Relaxed structures: Fm-3m Al(100) on P212121 BaGeO3(001)

10 cells of Al(100) on 3 of BaGeO3(001), with [011] along [010]; the film is strained by +1.3% and −2.0% in the plane and +0.6% along its normal. The learned potential PET-MAD placed the film on the substrate, for up to three pairs of terminations. DFT then relaxed up to 6 Å on each side of the interface, with the rest of the substrate held and the rest of the film rigid, and the same atoms of each slab alone.

The strained slab of Fm-3m Al(100) alone (Al60), relaxed in r2SCAN+rVV10:
60
Lattice="0 5.7 0 -13.7812 0 0 0 0 24" pbc="T T F"
Al -13.106 0.479 6.915
Al -10.349 0.479 6.915
Al -7.593 0.479 6.915
Al -4.837 0.479 6.915
Al -2.081 0.479 6.915
Al -13.106 3.329 6.915
Al -10.349 3.329 6.915
Al -7.593 3.329 6.915
Al -4.837 3.329 6.915
Al -2.081 3.329 6.915
Al -11.727 1.904 8.945
Al -8.971 1.904 8.945
Al -6.215 1.904 8.945
Al -3.458 1.904 8.945
Al -0.702 1.904 8.945
Al -11.727 4.754 8.945
Al -8.971 4.754 8.945
Al -6.215 4.754 8.945
Al -3.458 4.754 8.945
Al -0.702 4.754 8.945
Al -13.105 0.479 11.017
Al -10.348 0.479 11.017
Al -7.592 0.479 11.017
Al -4.836 0.479 11.017
Al -2.08 0.479 11.017
Al -13.105 3.329 11.017
Al -10.348 3.329 11.017
Al -7.592 3.329 11.017
Al -4.836 3.329 11.017
Al -2.08 3.329 11.017
Al -11.726 1.904 13.011
Al -8.969 1.904 13.011
Al -6.213 1.904 13.011
Al -3.457 1.904 13.011
Al -0.701 1.904 13.011
Al -11.726 4.754 13.011
Al -8.969 4.754 13.011
Al -6.213 4.754 13.011
Al -3.457 4.754 13.011
Al -0.701 4.754 13.011
Al -13.107 0.479 15.031
Al -10.351 0.479 15.031
Al -7.594 0.479 15.031
Al -4.838 0.479 15.031
Al -2.082 0.479 15.031
Al -13.107 3.33 15.031
Al -10.351 3.33 15.031
Al -7.594 3.33 15.031
Al -4.838 3.33 15.031
Al -2.082 3.33 15.031
Al -11.729 1.902 17.066
Al -8.972 1.902 17.066
Al -6.216 1.902 17.066
Al -3.46 1.902 17.066
Al -0.704 1.902 17.066
Al -11.729 4.752 17.066
Al -8.972 4.752 17.066
Al -6.216 4.752 17.066
Al -3.46 4.752 17.066
Al -0.704 4.752 17.066
